Relaxed surfaces of Pr3Pd4Ge4 (Immm)

Miller indices refer to the conventional cell with roughly a = 4.2 Å, b = 4.4 Å, c = 25.0 Å. A slab's termination, or an adsorbate's site, needn't be the most stable one. Unless it was free, the lattice is the bulk crystal's, which may come from another functional.

A (107) slab (16 Ge, 16 Pd and 12 Pr atoms), relaxed in r2SCAN:
44
Lattice="4.3654 0 0 -2.1827 19.3114 0 0 0 25.1047" pbc="T T F"
Pd -0.001 4.047 7.943
Ge -0.001 1.553 8.08
Ge -0.001 15.204 8.267
Pr 0 7.4 8.543
Pd 2.182 9.585 8.486
Ge 2.182 4.983 8.602
Ge 0 10.674 8.641
Pr 2.182 12.941 8.593
Pr 0 18.452 8.684
Pd 2.182 16.114 8.888
Pd 2.181 2.455 8.967
Pd -0.001 0.838 10.439
Pd 2.182 6.72 10.461
Ge 0 12.077 10.819
Ge 2.182 17.645 10.825
Pr -0.001 4.145 10.985
Ge 2.182 1.752 11.376
Pr 2.183 9.777 11.375
Pr 0.001 15.264 11.397
Ge 0 7.234 11.641
Pd 2.183 12.886 11.793
Pd -0.001 18.587 11.883
Pd 2.183 16.92 13.222
Pd 2.183 3.31 13.312
Ge 0 8.962 13.463
Pr -0.001 0.932 13.708
Pr 2.182 6.419 13.73
Ge 2.183 14.443 13.729
Pr 0.001 12.05 14.119
Ge 0 4.118 14.286
Ge 0 17.863 14.279
Pd 2.183 9.475 14.644
Pd 0.001 15.357 14.665
Pd 2.184 13.741 16.137
Pd 2.183 0.082 16.217
Pr 2.183 17.055 16.421
Pr 2.183 3.255 16.512
Ge 0 5.522 16.464
Ge 2.183 11.213 16.502
Pd 2.183 6.611 16.619
Pr 0 8.795 16.562
Ge 0.001 0.991 16.837
Ge 0.001 14.643 17.024
Pd 0.001 12.148 17.162

A (114) slab (16 Ge, 16 Pd and 12 Pr atoms), relaxed in r2SCAN:
44
Lattice="6.0609 0 0 2.8028 13.8948 0 0 0 25.2825" pbc="T T F"
Ge 4.83 4.851 7.913
Ge 3.007 8.694 8.082
Pr 1.756 5.907 8.38
Pr 6.229 9.767 8.595
Pd 6.266 3.013 8.719
Pd 7.439 12.625 8.68
Pd 3.419 3.054 8.755
Pd 4.758 7.096 8.801
Pr 1.74 0.127 8.941
Ge 3.216 10.977 8.854
Ge 4.795 1.095 9.316
Ge 1.817 3.502 10.526
Ge 6.359 7.449 10.695
Pd 4.827 11.501 10.715
Pr 4.88 4.635 11.147
Pd 6.377 1.627 11.301
Pr 3.33 8.601 11.309
Pd 3.379 1.636 11.352
Pr 7.79 12.542 11.545
Pd 1.848 5.744 11.605
Ge 6.266 9.719 11.791
Ge 4.707 13.626 12.026
Ge 4.953 2.284 13.256
Ge 3.395 6.191 13.492
Pr 1.871 3.368 13.737
Pd 7.813 10.165 13.677
Pd 3.479 0.378 13.931
Pd 0.481 0.387 13.981
Pr 6.33 7.308 13.973
Pr 4.78 11.275 14.135
Pd 4.833 4.408 14.567
Ge 3.301 8.46 14.587
Ge 7.844 12.407 14.757
Ge 2.062 0.92 15.966
Pr 5.118 1.888 16.342
Ge 6.444 4.933 16.428
Pd 4.903 8.813 16.482
Pd 6.242 12.855 16.527
Pd 2.221 3.284 16.602
Pd 3.395 12.896 16.564
Pr 3.431 6.142 16.687
Pr 7.905 10.002 16.902
Ge 6.654 7.215 17.2
Ge 4.83 11.058 17.37

A (105) slab (16 Ge, 16 Pd and 12 Pr atoms), relaxed in r2SCAN with the first 15 atoms held:
44
Lattice="4.3654 0 0 -2.1827 16.336 0 0 0 28.4709" pbc="T T F"
Pd 2.183 0.736 12.621
Ge 0 10.531 12.615
Pr 0 13.761 12.584
Pr 2.183 8.22 13.419
Pd 2.183 11.427 13.368
Pd 2.183 5.014 13.47
Ge 0 5.909 14.223
Pd 2.183 15.704 14.217
Pr 0 2.679 14.254
Ge 2.183 13.323 14.962
Ge 2.183 0.411 15.094
Ge 0 7.826 15.834
Pr 0 11.056 15.803
Pd 0 14.367 15.839
Pd 2.183 8.721 16.586
Pd 0 4.708 8.179
Ge 0 2.285 8.547
Ge 2.183 5.712 8.743
Pd 2.183 3.281 9.353
Pr 2.183 0.032 9.458
Ge 0 13.128 9.533
Pd 2.183 14.14 10.047
Pr 2.183 10.97 10.231
Pd 2.183 7.665 10.27
Ge 0 8.686 10.935
Pd 0 2.068 11.017
Pr 0 5.455 11.072
Ge 2.183 15.99 11.717
Ge 2.183 3.134 11.835
Pr 2.183 5.507 16.617
Pd 2.183 2.315 16.696
Pr 0 0.007 17.396
Pd 2.183 12.915 17.44
Ge 0 3.28 17.489
Ge 0 14.065 18.261
Ge 2.183 10.53 18.478
Pr 0 8.278 18.841
Pd 0 11.674 18.938
Ge 0 5.009 19.397
Pd 2.183 6.06 19.509
Pr 2.183 2.682 19.819
Pd 0 15.804 20.023
Pr 2.183 13.622 20.368
Ge 0 0.516 20.476

A (103) slab (12 Ge, 12 Pd and 9 Pr atoms), relaxed in r2SCAN:
33
Lattice="4.3654 0 0 -2.1827 14.0056 0 0 0 27.24" pbc="T T F"
Pr 2.183 1.274 8.121
Ge 0 12.16 8.781
Pd 2.183 13.321 8.949
Pd 0 3.603 9.128
Ge 2.183 4.792 9.413
Pr 2.183 10.226 9.899
Ge 0 1.421 10.277
Pd 2.183 7.011 10.623
Pd 2.183 2.689 10.818
Ge 0 8.177 11.046
Pr 0 13.455 11.647
Pr 0 5.062 11.825
Ge 0 10.33 12.35
Pd 0 1.765 12.725
Pd 2.183 11.39 12.837
Ge 2.183 3.063 13.272
Pr 2.183 8.326 13.62
Ge 2.183 13.588 13.968
Pd 2.183 5.261 14.403
Pd 2.183 0.881 14.515
Ge 0 6.321 14.89
Pr 0 11.589 15.415
Pr 0 3.196 15.593
Ge 0 8.474 16.194
Pd 2.183 13.962 16.422
Pd 2.183 9.641 16.617
Ge 2.183 1.225 16.963
Pr 2.183 6.426 17.341
Ge 2.183 11.86 17.827
Pd 0 13.049 18.112
Pd 2.183 3.331 18.291
Ge 0 4.491 18.46
Pr 0 1.372 19.119

A (112) slab (32 Ge, 32 Pd and 24 Pr atoms), relaxed in r2SCAN:
88
Lattice="6.0609 0 0 -0.2276 25.7334 0 0 0 27.3378" pbc="T T F"
Pd 3.163 18.227 7.89
Pd 0.065 18.286 7.884
Pd 1.624 1.277 8.589
Pr 4.707 2.526 8.818
Pd 1.492 14.273 8.771
Pr 4.6 15.603 8.828
Ge 1.683 3.686 8.942
Ge 1.577 16.728 8.953
Ge 3.009 10.193 9.063
Ge 2.831 22.962 9.104
Pr 0.181 11.385 9.353
Ge 3.2 12.587 9.374
Pr 0.027 24.185 9.355
Ge 3.065 25.367 9.374
Ge 4.645 19.146 9.609
Ge 4.836 6.387 9.697
Pr 1.608 20.236 9.796
Pr 1.769 7.481 9.868
Pd 4.759 8.774 10.073
Pd 4.598 21.548 10.133
Pd 3.288 4.672 10.58
Pd 0.261 4.66 10.673
Pd 0.135 17.508 10.881
Pd 3.149 17.511 10.861
Pd 4.874 0.558 11.114
Pd 4.778 13.467 11.119
Pr 1.836 1.784 11.57
Pr 1.716 14.675 11.629
Ge 4.861 2.982 11.845
Ge 0.298 9.484 11.85
Ge 0.213 22.34 11.807
Ge 4.716 15.824 11.971
Pr 3.335 10.746 12.246
Pr 3.194 23.6 12.257
Ge 1.833 5.608 12.458
Ge 0.225 11.949 12.477
Ge 0.078 24.785 12.471
Ge 1.691 18.508 12.616
Pr 4.843 6.792 12.838
Pr 4.709 19.677 12.841
Pd 1.85 8.015 13.08
Pd 1.691 20.902 13.148
Pd 0.356 3.944 13.6
Pd 3.373 3.932 13.582
Pd 3.243 16.8 13.737
Pd 0.227 16.813 13.756
Pd 1.681 25.576 14.19
Pd 1.75 12.729 14.258
Pr 4.951 1.068 14.497
Pr 4.817 13.952 14.5
Ge 1.908 2.236 14.722
Ge 3.375 8.795 14.86
Ge 1.766 15.137 14.88
Ge 3.293 21.692 14.866
Pr 0.265 9.998 15.092
Pr 0.178 22.878 15.081
Ge 4.945 4.92 15.367
Ge 3.301 11.26 15.488
Ge 4.8 17.762 15.493
Ge 3.159 24.138 15.531
Pr 1.884 6.069 15.709
Pr 1.763 18.96 15.768
Pd 4.882 7.277 16.219
Pd 4.787 20.186 16.224
Pd 0.451 3.233 16.477
Pd 3.465 3.236 16.457
Pd 3.339 16.084 16.665
Pd 0.311 16.073 16.758
Pd 4.835 24.93 17.205
Pd 4.902 11.97 17.265
Pr 1.991 0.509 17.542
Pr 1.831 13.263 17.47
Ge 4.824 14.357 17.641
Ge 5.015 1.598 17.729
Ge 0.4 8.157 17.964
Pr 3.419 9.359 17.985
Ge 0.307 21.111 17.964
Pr 3.345 22.292 17.983
Ge 0.541 23.516 18.234
Ge 0.591 10.551 18.275
Ge 2.023 4.016 18.384
Ge 1.917 17.058 18.395
Pr 5.061 5.142 18.509
Pr 4.953 18.218 18.52
Pd 2.107 6.471 18.567
Pd 1.975 19.467 18.749
Pd 0.437 2.517 19.448
Pd 3.534 2.458 19.453
